Relaxed structures: MoSe2 on CdPSe3

In the stack, the two sheets are strained by up to about 3% to share a cell.

The stack (Cd6Mo13P6Se44), relaxed in r2SCAN+rVV10:
69
Lattice="11.6172 0 0 5.8086 10.0608 0 0 0 24.4122" pbc="T T F"
Se 2.028 1.025 7.034
Se 5.684 1.086 7.034
Se 9.716 1.243 7.033
Se 7.834 4.38 7.031
Se 11.491 4.441 7.031
Se 3.908 4.595 7.034
Se 13.643 7.73 7.032
Se 5.682 7.793 7.032
Se 9.718 7.949 7.03
P 9.68 3.356 7.65
P 3.872 6.707 7.652
P 9.682 10.059 7.651
Cd 1.936 3.355 8.707
Cd 7.746 6.707 8.708
Cd 13.553 10.059 8.708
Cd 5.81 3.355 8.837
Cd 11.617 6.707 8.839
Cd 5.808 10.059 8.834
P 9.68 3.36 9.893
P 15.487 6.706 9.895
P 9.684 10.056 9.895
Se 3.839 2.105 10.519
Se 7.868 2.275 10.515
Se 11.53 2.333 10.503
Se 9.65 5.473 10.517
Se 13.679 5.621 10.527
Se 5.718 5.682 10.521
Se 15.446 8.821 10.51
Se 7.869 8.963 10.504
Se 11.531 9.03 10.523
Se 5.223 0.431 14.061
Se 8.357 1.195 14.066
Se 11.481 1.97 14.08
Se 2.985 2.754 14.069
Se 6.118 3.523 14.056
Se 9.246 4.29 14.065
Se 12.369 5.068 14.059
Se 3.885 5.847 14.06
Se 7.016 6.622 14.06
Se 10.137 7.394 14.055
Se 13.268 8.167 14.054
Se 16.403 8.943 14.07
Se 7.905 9.723 14.075
Mo 7.459 4.813 15.749
Mo 10.585 5.587 15.749
Mo 13.713 6.361 15.747
Mo 11.48 8.683 15.747
Mo 0.311 0.17 15.766
Mo 3.439 0.948 15.757
Mo 6.566 1.718 15.75
Mo 9.692 2.489 15.759
Mo 12.819 3.267 15.759
Mo 4.332 4.041 15.751
Mo 5.227 7.134 15.752
Mo 8.354 7.91 15.753
Mo 14.609 9.453 15.753
Se 5.228 0.427 17.441
Se 8.352 1.198 17.443
Se 2.992 2.754 17.445
Se 6.119 3.524 17.439
Se 9.245 4.3 17.441
Se 12.373 5.075 17.441
Se 3.883 5.846 17.439
Se 7.014 6.618 17.44
Se 10.14 7.393 17.438
Se 13.265 8.166 17.438
Se 16.393 8.935 17.446
Se 7.91 9.714 17.447
Se 11.478 1.978 17.45
